Relaxed point defects in LaOS (Cmce)

Each is one defect in a periodic cell, named by the atoms that it adds and removes. Nearby atoms may have rearranged, and its site needn't be the most stable one. Unless it was free, the lattice is the bulk crystal's, which may come from another functional.

La in place of one O atom (La25O23S24, charge -3), relaxed in r2SCAN:
72
Lattice="0 0 11.8907 6.6346 -8.9255 5.9453 6.6346 8.9255 5.9453" pbc="T T T"
La 1.778 0.09 2.735
O 3.24 -1.373 4.415
O 3.29 1.541 4.357
La 4.465 -2.99 5.823
La 4.535 3.028 5.995
La 2.149 0.07 6.103
S 6.663 -0.658 6.71
S 6.67 4.615 6.779
S 6.969 -7.066 7.075
O 3.351 -1.514 7.413
O 3.361 1.488 7.469
S 6.47 7.53 7.789
S 6.593 -3.695 8.054
S 6.67 2.042 8.427
La 8.572 5.66 8.776
La 4.611 -6.022 8.893
La 4.576 0.008 8.904
La 8.843 0.02 8.943
La 4.516 5.91 8.902
La 8.697 -5.627 9.066
S 6.685 -2.224 9.563
S 6.59 3.572 9.836
S 6.526 -7.897 10.299
O 3.397 -1.49 10.315
O 3.399 -4.449 10.36
O 10.037 -1.406 10.422
O 3.304 1.5 10.409
O 10.018 1.529 10.414
O 9.842 4.486 10.37
O 10.017 -4.329 10.45
O 3.328 4.477 10.474
S 6.643 0.675 11.137
S 6.647 6.688 11.16
S 6.679 -4.866 11.295
La 1.949 -0.139 11.478
La 4.481 -2.925 11.895
La 8.808 -2.865 11.917
La 11.299 -0.013 11.898
La 8.809 2.917 11.894
La 4.491 2.964 11.888
S 6.617 -0.819 12.621
S 6.639 5.176 12.639
S 6.702 -6.268 12.842
O 3.365 -4.48 13.343
O 9.997 4.381 13.322
O 9.914 -4.455 13.406
O 3.17 -1.482 13.368
O 9.962 -1.481 13.387
O 10.044 1.443 13.356
O 3.325 4.385 13.41
S 6.571 8.416 13.856
S 6.615 2.19 14.026
S 6.655 -3.366 14.116
La 8.804 0.002 14.824
La 8.816 5.881 14.81
La 4.563 -5.881 14.898
La 8.719 -5.848 14.937
La 4.604 6.022 14.864
La 4.739 -0.026 14.969
S 6.622 -7.995 15.37
S 6.643 3.634 15.561
S 6.681 -1.992 15.673
O 9.909 -1.494 16.334
O 9.922 1.506 16.272
S 6.75 6.875 16.536
S 6.51 -4.938 16.837
S 6.636 0.851 17.144
La 8.728 -3.007 17.825
La 11.066 -0.004 17.806
La 8.791 2.98 17.804
O 9.928 -1.563 19.339
O 9.96 1.459 19.307

La in place of one O atom (La25O23S24, charge +2, atomic moments summing to 0.4 μB), loosely relaxed in r2SCAN:
72
Lattice="0 0 11.8907 6.6346 -8.9255 5.9453 6.6346 8.9255 5.9453" pbc="T T T"
La 1.875 0.236 2.691
O 3.188 -1.319 4.297
O 3.278 1.553 4.264
O 3.28 -4.404 4.425
La 4.451 -2.969 5.888
La 4.508 2.993 5.929
La 2.089 0.058 6.101
S 6.673 4.967 6.463
S 6.667 -0.695 6.691
S 6.758 -6.802 6.789
O 3.333 -1.512 7.35
O 3.362 1.465 7.426
O 3.349 4.455 7.45
S 6.506 7.744 7.768
S 6.559 -3.657 8.057
S 6.652 2.275 8.2
La 8.678 5.77 8.832
La 4.539 -5.978 8.922
La 4.596 -0.002 8.855
La 8.82 0.013 8.929
La 4.527 5.98 8.925
La 8.605 -5.513 9.151
S 6.673 -2.275 9.621
S 6.606 3.705 9.721
S 6.558 -7.774 10.124
O 3.358 -1.51 10.262
O 3.362 -4.447 10.368
O 10.003 -1.424 10.422
O 3.315 1.473 10.419
O 9.965 1.543 10.412
O 9.981 -4.339 10.471
O 3.358 4.494 10.457
S 6.625 0.687 11.132
S 6.666 6.749 11.101
S 6.652 -4.931 11.408
La 1.988 -0.194 11.42
La 4.5 3.011 11.847
La 4.479 -2.953 11.872
La 11.156 0.007 11.909
La 8.772 2.943 11.884
La 8.801 -2.884 11.972
S 6.61 -0.821 12.588
S 6.622 5.263 12.592
S 6.689 -6.423 12.869
O 3.2 -1.366 13.319
O 9.99 4.408 13.309
O 3.332 -4.46 13.351
O 9.937 -1.47 13.421
O 9.973 1.47 13.378
O 3.294 4.373 13.433
S 6.568 2.129 13.962
S 6.679 8.155 14.162
S 6.626 -3.58 14.293
La 8.803 5.836 14.763
La 4.507 -5.931 14.87
La 8.808 -5.891 14.88
La 8.824 0.021 14.884
La 4.556 5.981 14.855
La 4.882 -0.123 14.988
S 6.587 -8.106 15.512
S 6.63 3.577 15.464
S 6.692 -2.175 15.83
O 9.958 1.507 16.333
O 9.972 -1.448 16.371
S 6.709 6.421 16.857
S 6.708 -5.332 17.175
S 6.646 0.842 17.161
La 11.16 0.022 17.84
La 8.813 2.957 17.798
La 8.815 -2.951 17.865
O 9.987 -1.529 19.345
O 9.983 1.472 19.326

La in place of one O atom (La25O23S24, charge +4, atomic moments summing to 0.4 μB), loosely relaxed in r2SCAN:
72
Lattice="0 0 11.8907 6.6346 -8.9255 5.9453 6.6346 8.9255 5.9453" pbc="T T T"
La 2.228 0.34 2.607
O 3.306 -1.315 4.259
O 3.212 1.571 4.265
O 3.297 -4.421 4.435
La 4.474 -3.023 5.926
La 4.501 3.013 5.933
La 2.125 -0.009 6.056
S 6.647 -0.797 6.599
S 6.613 5.233 6.675
S 6.817 -6.82 6.81
O 3.332 -1.528 7.344
O 3.345 1.45 7.38
O 3.318 4.427 7.433
S 6.562 -3.597 8.072
S 6.631 2.256 8.131
S 6.378 8.134 8.281
La 4.608 -0.004 8.809
La 4.501 -5.926 8.923
La 8.773 0.019 8.946
La 8.708 5.797 8.902
La 4.484 5.917 8.956
La 8.627 -5.432 9.086
S 6.658 -2.267 9.683
S 6.617 3.678 9.663
S 6.42 -8.253 9.794
O 3.356 -1.481 10.245
O 3.335 1.497 10.339
O 3.321 -4.408 10.378
O 9.982 -1.405 10.418
O 9.947 1.541 10.409
O 3.329 4.46 10.426
O 9.984 -4.318 10.453
S 6.589 -5.079 11.231
S 6.602 0.759 11.176
S 6.676 6.655 11.186
La 2.035 -0.094 11.354
La 4.528 3.029 11.814
La 4.459 -2.951 11.852
La 11.137 0.037 11.872
La 8.758 2.946 11.895
La 8.801 -2.879 11.958
S 6.645 -6.686 12.566
S 6.631 -0.786 12.585
S 6.622 5.166 12.652
O 3.158 -1.353 13.295
O 9.961 4.419 13.35
O 3.314 -4.442 13.368
O 9.974 -1.49 13.406
O 9.99 1.484 13.384
O 3.328 4.399 13.427
S 6.612 -3.689 14.093
S 6.544 2.192 14.11
S 6.678 8.22 14.133
La 4.489 -5.952 14.844
La 8.772 -5.926 14.818
La 8.766 5.873 14.783
La 8.892 0.024 14.888
La 4.577 6.028 14.88
La 5.121 -0.264 15.062
S 6.566 -8.082 15.53
S 6.617 3.656 15.604
S 6.763 -2.425 15.744
O 9.976 -1.46 16.384
O 9.971 1.544 16.359
S 6.634 6.67 17.051
S 6.724 -5.312 17.245
S 6.7 0.81 17.158
La 8.788 2.995 17.824
La 8.823 -2.97 17.874
La 11.105 -0.002 17.905
O 9.942 1.487 19.346
O 9.966 -1.518 19.374

La in place of one O atom (La25O23S24, charge -2, atomic moments summing to 0.4 μB), loosely relaxed in r2SCAN:
72
Lattice="0 0 11.8907 6.6346 -8.9255 5.9453 6.6346 8.9255 5.9453" pbc="T T T"
La 1.663 0.194 2.791
O 3.209 -1.364 4.35
O 3.252 1.582 4.267
La 4.499 -2.952 5.827
La 4.45 2.962 5.955
La 2.029 -0.021 6.199
S 6.707 4.936 6.318
S 6.654 -0.774 6.707
S 7.076 -6.93 7.162
O 3.371 -4.523 7.365
O 3.389 -1.509 7.404
O 3.323 1.441 7.463
S 6.45 7.554 7.814
S 6.646 2.258 8.019
S 6.56 -3.652 8.092
La 8.688 5.747 8.802
La 4.624 -5.999 8.903
La 4.584 0.01 8.865
La 4.461 5.933 8.947
La 8.823 0.024 8.958
La 8.643 -5.496 9.144
S 6.579 3.658 9.569
S 6.689 -2.312 9.712
S 6.464 -7.89 10.343
O 3.355 -1.489 10.264
O 3.407 -4.463 10.352
O 10.06 -1.38 10.422
O 3.33 1.485 10.413
O 9.954 1.542 10.428
O 9.863 4.507 10.369
O 10.051 -4.306 10.49
S 6.621 0.867 11.024
S 6.641 6.491 10.99
La 1.938 -0.11 11.43
S 6.692 -4.969 11.498
La 4.467 -2.929 11.848
La 11.276 0.065 11.893
La 4.496 2.997 11.858
La 8.791 2.953 11.886
La 8.843 -2.843 11.95
S 6.607 -0.721 12.411
S 6.625 4.996 12.456
S 6.68 -6.463 12.974
O 3.366 -4.48 13.343
O 9.928 -4.483 13.418
O 9.946 -1.454 13.429
O 3.206 -1.392 13.355
O 10.05 1.491 13.372
O 3.328 4.388 13.442
S 6.725 7.818 13.881
S 6.622 -3.262 14.027
S 6.595 2.1 13.974
La 8.801 5.86 14.721
La 4.615 6.003 14.809
La 4.75 -0.1 14.896
La 8.855 0.043 14.874
La 4.594 -5.909 14.98
La 8.678 -5.887 15.001
S 6.721 -1.905 15.593
S 6.652 3.48 15.553
S 6.581 -7.773 15.919
O 9.979 1.495 16.327
O 9.954 -4.455 16.437
O 9.941 -1.479 16.395
S 6.725 6.487 16.799
S 6.544 -4.69 16.921
S 6.619 0.789 17.193
La 8.703 -2.989 17.841
La 8.876 2.923 17.797
La 11.159 -0.08 17.94
O 9.914 -1.559 19.389
O 9.981 1.424 19.352

La in place of one O atom (La25O23S24, charge -4, atomic moments summing to 0.4 μB), relaxed in r2SCAN:
72
Lattice="0 0 11.8907 6.6346 -8.9255 5.9453 6.6346 8.9255 5.9453" pbc="T T T"
La 1.237 -0.093 2.99
O 3.221 1.494 4.325
O 3.254 -1.41 4.407
O 3.425 4.566 4.521
La 4.482 -3.001 5.831
La 4.579 3.022 6.029
La 2.195 0.069 6.112
S 6.764 4.595 6.72
S 6.656 -0.734 6.808
S 6.999 -7.116 7.089
O 3.367 -4.522 7.312
O 3.364 -1.5 7.401
S 6.402 7.448 7.393
O 3.395 1.479 7.497
O 3.359 4.49 7.502
S 6.586 -3.742 8.079
S 6.675 2.085 8.446
La 4.528 -5.999 8.823
La 8.627 5.667 8.751
La 4.598 -0.001 8.945
La 8.864 0.002 8.902
La 4.576 5.996 8.947
La 8.675 -5.655 9.136
S 6.701 -2.291 9.599
S 6.591 3.648 9.831
S 6.408 -7.441 10.35
O 3.4 -4.468 10.329
O 3.41 -1.5 10.316
O 9.858 4.494 10.332
O 10.046 -1.391 10.399
O 9.989 1.556 10.367
O 3.343 1.492 10.467
O 3.391 4.505 10.511
S 6.674 7.113 10.724
S 6.662 0.684 11.105
S 6.764 -4.713 11.463
La 1.95 -0.176 11.521
La 11.236 0.069 11.839
La 4.48 -2.931 11.859
La 8.897 -2.846 11.936
La 4.58 3.03 11.947
La 8.715 2.977 11.881
S 6.613 -0.846 12.574
S 6.809 -6.175 12.949
S 6.642 4.909 12.879
O 3.405 -4.485 13.331
O 9.957 1.479 13.307
O 3.157 -1.409 13.366
O 9.972 -1.421 13.399
O 3.286 4.345 13.432
S 6.588 8.423 13.793
S 6.651 -3.244 14.156
S 6.555 1.984 14.156
La 8.771 5.861 14.749
La 8.753 -0.006 14.816
La 4.655 5.954 14.803
La 4.583 -5.893 14.892
La 4.609 -0.109 14.918
La 8.815 -5.847 14.995
S 6.661 -8.007 15.335
S 6.64 3.392 15.704
S 6.639 -1.927 15.754
O 9.899 1.466 16.233
O 9.871 -1.508 16.329
S 6.784 6.843 16.401
S 6.549 -4.955 16.835
S 6.601 0.811 17.266
La 11.116 -0.045 17.728
La 8.727 -3.019 17.842
La 8.826 2.923 17.795
O 9.955 -1.588 19.31
O 10.021 1.429 19.285

La in place of one S atom (La25O24S23, charge +1), loosely relaxed in r2SCAN:
72
Lattice="0 0 11.8907 6.6346 -8.9255 5.9453 6.6346 8.9255 5.9453" pbc="T T T"
O 3.278 -1.434 4.41
O 3.392 1.571 4.486
O 3.497 4.568 4.618
La 4.473 -2.962 5.891
La 2.1 -0.031 6.007
La 4.596 2.952 6.072
S 6.641 -0.812 6.703
S 6.641 5.232 6.746
La 7.215 -6.712 6.886
O 3.328 -1.512 7.385
O 3.338 1.432 7.453
O 3.312 4.378 7.507
S 6.607 -3.865 8.026
S 6.627 8.417 8.033
S 6.657 2.162 8.132
La 4.558 -0.04 8.849
La 8.746 -0.023 8.895
La 4.476 5.911 8.949
La 8.78 5.889 8.893
La 8.96 -5.707 9.262
S 6.635 -7.936 9.498
S 6.607 3.646 9.601
S 6.705 -2.544 9.686
O 3.449 -1.591 10.305
O 9.902 -1.485 10.385
O 3.335 1.433 10.375
O 9.882 1.494 10.392
O 3.302 4.437 10.443
O 9.918 4.469 10.394
S 6.641 6.661 10.942
S 6.604 0.755 11.056
S 6.656 -5.305 11.307
La 2.255 -0.313 11.674
La 11 -0.087 11.839
La 4.566 -3.096 11.905
La 4.447 2.956 11.867
La 8.731 2.964 11.865
La 8.766 -2.997 11.976
S 6.572 5.155 12.395
S 6.608 -0.702 12.556
S 6.644 -6.862 12.739
O 3.351 -1.573 13.337
O 2.817 1.571 13.282
O 9.916 -1.555 13.419
O 10.022 1.492 13.378
O 3.315 4.452 13.441
O 9.869 4.452 13.372
S 6.688 8.054 13.974
S 6.64 -3.64 14.051
S 6.553 2.204 14.117
La 8.684 5.975 14.755
La 4.609 6.051 14.815
La 4.532 -5.995 14.94
La 8.741 -6.012 14.892
La 4.411 -0.012 14.852
La 8.77 -0.002 14.888
La 10.946 3.057 14.967
S 6.588 -2.07 15.433
S 6.621 3.711 15.575
S 6.598 -7.84 16.432
O 9.961 -1.465 16.355
O 9.913 1.518 16.384
O 9.873 4.473 16.397
S 6.592 -4.779 17.064
S 6.608 0.654 17.099
S 6.626 6.662 17.1
La 8.766 -2.942 17.829
La 11.174 -0.033 17.895
La 8.753 2.933 17.907
O 9.964 -1.506 19.317
O 9.967 1.429 19.351
O 9.983 4.373 19.35

La in place of one S atom (La25O24S23, charge +3), loosely relaxed in r2SCAN:
72
Lattice="0 0 11.8907 6.6346 -8.9255 5.9453 6.6346 8.9255 5.9453" pbc="T T T"
O 3.305 -1.407 4.39
O 3.4 1.579 4.472
O 3.497 4.576 4.616
La 4.465 -2.973 5.875
La 2.182 0.039 5.944
La 4.63 2.991 6.067
S 6.64 -0.793 6.729
S 6.632 5.232 6.779
La 7.308 -6.862 6.857
O 3.304 -1.498 7.362
O 3.361 1.471 7.431
O 3.337 4.43 7.501
S 6.6 -4.031 7.897
S 6.629 8.398 7.977
S 6.649 2.272 8.242
La 4.566 -0.005 8.82
La 8.727 0 8.884
La 8.759 5.947 8.889
La 4.478 5.957 8.96
La 8.941 -5.692 9.275
S 6.634 -7.961 9.448
S 6.796 -2.722 9.549
S 6.591 3.756 9.715
O 3.52 -1.599 10.297
O 9.886 -1.461 10.398
O 3.298 1.445 10.385
O 9.883 1.515 10.383
O 9.88 4.515 10.377
S 6.59 0.701 11.045
S 6.639 6.879 11.09
S 6.658 -5.332 11.287
La 2.302 -0.358 11.635
La 10.97 -0.062 11.826
La 4.598 -3.111 11.892
La 4.452 2.981 11.869
La 8.724 2.98 11.859
La 8.766 -2.982 11.985
S 6.61 -0.774 12.526
S 6.596 5.405 12.587
S 6.633 -6.87 12.715
O 3.366 -1.546 13.304
O 2.83 1.563 13.267
O 9.926 -1.518 13.401
O 10 1.482 13.352
O 9.891 4.44 13.362
O 3.313 4.455 13.456
S 6.642 -3.655 14.071
S 6.548 2.196 14.066
S 6.742 8.306 14.533
La 4.452 -0.01 14.831
La 8.767 5.922 14.789
La 8.762 -5.951 14.852
La 4.452 -5.938 14.866
La 8.728 -0.003 14.863
La 10.96 3.015 14.937
La 4.554 6.039 14.859
S 6.594 -2.147 15.518
S 6.617 3.712 15.515
S 6.604 -7.931 15.898
O 9.921 -1.452 16.349
O 9.93 -4.455 16.401
O 9.879 1.513 16.364
O 9.894 4.467 16.369
S 6.505 -5.097 16.971
S 6.598 0.687 17.136
S 6.653 6.609 17.093
La 8.758 -2.945 17.839
La 11.075 0.028 17.837
La 8.705 2.976 17.875
O 9.983 -1.49 19.307
O 9.906 1.463 19.317
O 9.937 4.43 19.319

La in place of one S atom (La25O24S23, charge -1), relaxed in r2SCAN:
72
Lattice="0 0 11.8907 6.6346 -8.9255 5.9453 6.6346 8.9255 5.9453" pbc="T T T"
O 3.316 -1.474 4.44
O 3.328 -4.477 4.468
O 3.361 1.562 4.52
O 3.451 4.568 4.59
La 4.548 -3.059 5.942
La 2.152 -0.069 6.023
La 4.57 2.96 6.062
La 7.228 -6.7 6.737
S 6.646 -0.859 6.741
S 6.646 5.252 6.792
O 3.38 -1.552 7.402
O 3.366 1.407 7.456
O 3.31 4.372 7.489
S 6.494 -4.427 7.953
S 6.638 8.398 8.016
S 6.659 2.131 8.091
La 4.615 -0.073 8.904
La 8.708 -0.054 8.94
La 4.446 5.907 8.927
La 8.838 5.886 8.896
La 8.899 -5.731 9.232
S 6.635 -7.959 9.483
S 6.626 3.655 9.52
S 6.731 -2.047 9.899
O 3.395 -1.564 10.313
O 9.967 -1.48 10.377
O 3.302 1.447 10.411
O 9.87 1.49 10.41
O 3.327 4.444 10.445
S 6.641 6.6 10.918
S 6.579 0.986 11.167
S 6.632 -5.319 11.261
La 2.234 -0.283 11.715
La 4.607 -3.029 11.829
La 8.716 -2.934 11.887
La 11.001 -0.081 11.862
La 4.446 2.954 11.896
La 8.73 2.96 11.877
S 6.571 5.113 12.392
S 6.659 -6.853 12.722
S 6.564 -0.393 12.732
O 3.358 -1.571 13.328
O 2.894 1.548 13.326
O 9.886 -1.549 13.409
O 10.002 1.484 13.386
O 9.841 4.449 13.377
S 6.637 -3.576 13.904
S 6.708 8.001 13.903
S 6.555 2.259 14.272
La 4.604 6.041 14.824
La 8.692 5.974 14.768
La 4.547 -6.016 14.926
La 8.745 -6.008 14.873
La 4.4 0.017 14.869
La 8.751 0.002 14.906
La 10.951 3.034 14.981
S 6.573 -2.044 15.324
S 6.623 3.818 15.683
S 6.534 -7.932 16.336
O 9.939 -1.491 16.372
O 9.898 1.489 16.429
O 9.874 4.495 16.406
S 6.703 -4.827 16.727
S 6.59 0.574 17.085
S 6.621 6.685 17.144
La 8.747 -2.982 17.849
La 11.157 -0.047 17.905
La 8.769 2.948 17.926
O 9.962 -1.523 19.324
O 9.972 1.42 19.348
O 9.934 -4.464 19.379
O 10 4.372 19.35

La in place of one S atom (La25O24S23, charge -3), relaxed in r2SCAN:
72
Lattice="0 0 11.8907 6.6346 -8.9255 5.9453 6.6346 8.9255 5.9453" pbc="T T T"
O 3.279 -1.443 4.404
O 3.307 -4.444 4.46
O 3.364 1.582 4.498
O 3.442 4.579 4.606
La 4.546 -3.049 5.911
La 2.099 -0.015 5.972
La 4.562 2.968 6.046
S 6.666 5.095 6.588
S 6.659 -0.829 6.777
La 7.13 -6.905 6.943
O 3.373 -1.542 7.355
O 3.353 1.416 7.437
O 3.347 4.401 7.513
S 6.671 8.044 7.712
S 6.474 -4.442 7.932
S 6.661 2.167 8.115
La 8.772 5.944 8.839
La 4.586 -0.067 8.879
La 8.746 -0.045 8.932
La 4.512 5.958 8.899
La 8.787 -5.693 9.304
S 6.63 3.678 9.56
S 6.609 -7.637 9.802
S 6.779 -2.077 9.862
O 3.401 -1.581 10.28
O 9.988 -1.473 10.373
O 3.326 1.436 10.389
O 9.883 1.503 10.407
O 3.362 4.467 10.462
S 6.645 6.605 10.932
S 6.574 0.948 11.142
S 6.712 -5.097 11.569
La 2.147 -0.353 11.675
La 4.617 -3.008 11.838
La 8.718 -2.907 11.915
La 11.062 -0.128 11.878
La 4.402 2.931 11.914
La 8.744 2.944 11.877
S 6.569 5.108 12.405
S 6.557 -0.468 12.67
S 6.669 -6.734 12.885
O 3.379 -1.558 13.306
O 2.815 1.553 13.309
O 9.858 4.429 13.348
O 9.877 -1.536 13.425
O 10.024 1.468 13.383
S 6.721 8.009 13.899
S 6.637 -3.445 13.991
S 6.546 2.141 14.168
La 8.709 5.942 14.72
La 4.594 6.013 14.788
La 4.546 -5.974 14.949
La 8.762 -5.975 14.913
La 4.368 0.033 14.85
La 8.743 -0.003 14.907
La 10.99 3.004 15.011
S 6.55 -1.969 15.497
S 6.621 3.724 15.55
S 6.541 -7.927 16.354
O 9.953 -1.481 16.356
O 9.857 1.475 16.424
O 9.895 4.482 16.407
S 6.734 -4.904 16.797
S 6.667 6.465 16.898
S 6.587 0.642 17.156
La 8.747 -2.999 17.845
La 11.197 -0.007 17.858
La 8.769 2.953 17.919
O 9.974 -1.51 19.3
O 9.997 1.438 19.341
O 9.987 4.402 19.349
O 9.925 -4.466 19.395

La in place of one S atom (La25O24S23, charge +2, atomic moments summing to 0.7 μB), loosely relaxed in r2SCAN:
72
Lattice="0 0 11.8907 6.6346 -8.9255 5.9453 6.6346 8.9255 5.9453" pbc="T T T"
O 3.289 -1.415 4.399
O 3.389 1.577 4.482
O 3.488 4.57 4.609
La 4.47 -2.958 5.882
La 2.142 0.01 5.971
La 4.609 2.975 6.066
S 6.639 -0.795 6.718
La 7.263 -6.788 6.822
S 6.641 5.231 6.752
O 3.313 -1.5 7.373
O 3.346 1.449 7.443
O 3.326 4.405 7.501
S 6.605 -3.942 7.958
S 6.63 8.421 7.98
S 6.652 2.229 8.185
La 4.564 -0.019 8.833
La 8.737 -0.006 8.888
La 8.776 5.918 8.889
La 4.476 5.936 8.952
La 8.939 -5.704 9.255
S 6.636 -7.934 9.446
S 6.742 -2.629 9.625
S 6.601 3.705 9.664
O 3.483 -1.592 10.295
O 9.891 -1.472 10.385
O 3.322 1.448 10.382
O 9.885 1.511 10.387
O 9.905 4.495 10.385
S 6.599 0.732 11.049
S 6.641 6.788 11.018
S 6.659 -5.307 11.294
La 2.288 -0.334 11.658
La 10.98 -0.077 11.826
La 4.582 -3.102 11.9
La 4.451 2.978 11.864
La 8.727 2.977 11.859
La 8.768 -2.985 11.978
S 6.609 -0.736 12.536
S 6.582 5.277 12.476
S 6.639 -6.857 12.72
O 3.363 -1.562 13.325
O 2.828 1.566 13.273
O 9.922 -1.536 13.412
O 10.013 1.494 13.362
O 9.879 4.45 13.366
S 6.645 -3.634 14.061
S 6.551 2.207 14.088
S 6.691 8.142 14.175
La 4.428 -0.002 14.838
La 8.723 5.945 14.774
La 4.571 6.044 14.837
La 4.506 -5.969 14.909
La 8.752 -5.981 14.873
La 8.753 0.004 14.868
La 10.956 3.041 14.951
S 6.592 -2.089 15.469
S 6.615 3.713 15.548
S 6.618 -7.915 16.184
O 9.942 -1.453 16.347
O 9.931 -4.465 16.389
O 9.899 1.518 16.376
O 9.882 4.475 16.383
S 6.555 -4.885 17.021
S 6.605 0.678 17.12
S 6.635 6.648 17.1
La 8.757 -2.939 17.826
La 11.121 0.003 17.864
La 8.732 2.96 17.893
O 9.967 -1.496 19.307
O 9.942 1.446 19.333
O 9.967 4.399 19.337
O 9.942 -4.471 19.386

La in place of one S atom (La25O24S23, charge -2, atomic moments summing to 0.7 μB), relaxed in r2SCAN:
72
Lattice="0 0 11.8907 6.6346 -8.9255 5.9453 6.6346 8.9255 5.9453" pbc="T T T"
O 3.297 -1.458 4.425
O 3.317 -4.459 4.465
O 3.37 1.574 4.512
O 3.445 4.572 4.598
La 4.545 -3.049 5.927
La 2.119 -0.039 5.996
La 4.569 2.966 6.056
S 6.655 5.179 6.687
La 7.167 -6.8 6.841
S 6.651 -0.847 6.759
O 3.371 -1.545 7.378
O 3.357 1.412 7.446
O 3.325 4.387 7.498
S 6.492 -4.431 7.944
S 6.647 8.203 7.851
S 6.66 2.143 8.101
La 4.598 -0.072 8.891
La 8.727 -0.051 8.936
La 4.479 5.934 8.91
La 8.804 5.916 8.871
La 8.852 -5.72 9.262
S 6.63 3.668 9.529
S 6.633 -7.797 9.673
S 6.745 -2.061 9.884
O 3.392 -1.572 10.296
O 9.975 -1.481 10.372
O 3.312 1.438 10.4
O 9.881 1.493 10.409
O 3.346 4.457 10.45
S 6.642 6.592 10.933
S 6.578 0.972 11.153
S 6.667 -5.19 11.405
La 2.191 -0.316 11.699
La 4.61 -3.017 11.834
La 8.711 -2.923 11.899
La 11.033 -0.113 11.868
La 4.424 2.942 11.901
La 8.744 2.949 11.88
S 6.574 5.1 12.406
S 6.559 -0.42 12.705
S 6.661 -6.776 12.799
O 3.369 -1.565 13.318
O 2.859 1.553 13.314
O 9.877 -1.545 13.413
O 10.025 1.477 13.384
O 9.857 4.436 13.366
S 6.71 8.008 13.903
S 6.632 -3.509 13.952
S 6.551 2.197 14.226
La 8.699 5.955 14.744
La 4.6 6.026 14.804
La 4.547 -5.993 14.936
La 8.752 -5.99 14.893
La 4.384 0.024 14.862
La 8.753 0.003 14.905
La 10.978 3.019 15.003
S 6.563 -2.006 15.411
S 6.619 3.77 15.618
S 6.539 -7.928 16.341
O 9.947 -1.485 16.363
O 9.878 1.486 16.429
O 9.885 4.489 16.407
S 6.718 -4.867 16.765
S 6.644 6.571 17.006
S 6.589 0.6 17.115
La 8.747 -2.991 17.845
La 11.178 -0.029 17.882
La 8.767 2.954 17.923
O 9.967 -1.517 19.31
O 9.984 1.429 19.345
O 9.933 -4.466 19.386
O 9.991 4.388 19.35

O in place of one La atom (La23O25S24, charge +1), loosely relaxed in r2SCAN:
72
Lattice="0 0 11.8907 6.6346 -8.9255 5.9453 6.6346 8.9255 5.9453" pbc="T T T"
O 3.298 -1.467 4.386
O 3.289 -4.416 4.45
O 3.315 1.506 4.497
La 2.185 -0.002 5.947
La 4.472 2.984 5.943
La 4.454 -2.974 5.951
S 6.616 5.286 6.646
S 6.668 -6.788 6.701
S 6.58 -0.702 6.69
O 3.335 1.438 7.393
O 3.313 4.431 7.429
O 3.307 -1.537 7.509
S 6.588 -3.788 8.145
S 6.647 2.309 8.192
S 6.661 8.145 8.171
La 4.466 -5.982 8.881
La 8.809 -5.967 8.877
La 8.747 0.002 8.925
La 8.764 5.937 8.902
La 4.437 5.957 8.932
La 4.522 0.107 8.971
S 6.61 -8.241 9.614
S 6.597 -2.313 9.625
S 6.649 3.799 9.652
O 3.599 1.719 10.196
O 3.366 -4.422 10.398
O 9.948 -4.427 10.405
O 9.926 -1.447 10.4
O 9.946 1.519 10.406
O 3.413 -1.469 10.701
S 6.673 -5.349 11.146
S 6.675 0.719 11.16
S 6.627 6.747 11.159
La 4.662 -3.177 11.901
La 8.802 -2.981 11.891
O 2.994 -0.729 11.942
La 11.134 -0.012 11.884
La 4.465 2.947 11.908
La 8.762 2.969 11.884
S 6.621 -6.787 12.644
S 6.635 -0.759 12.639
S 6.646 5.291 12.64
O 3.333 -1.545 13.138
O 3.34 -4.489 13.383
O 9.939 -1.519 13.369
O 9.948 1.447 13.357
O 9.904 4.435 13.388
O 3.525 1.653 13.559
S 6.657 -3.807 14.149
S 6.719 2.304 14.142
S 6.609 8.198 14.163
La 8.752 -0.003 14.844
La 4.496 0.108 14.817
La 4.466 -5.978 14.882
La 8.825 -5.973 14.895
La 8.782 5.948 14.896
La 4.434 5.96 14.851
S 6.676 -8.195 15.615
S 6.589 -2.293 15.585
S 6.648 3.789 15.602
O 9.909 -1.434 16.344
O 9.916 1.536 16.346
O 9.896 -4.373 16.36
S 6.582 -5.317 17.146
S 6.628 0.749 17.07
S 6.647 6.729 17.062
La 8.73 -2.977 17.836
La 11.05 0.002 17.831
La 8.763 2.983 17.83
O 9.908 -4.423 19.311
O 9.9 -1.491 19.317
O 9.91 1.473 19.316
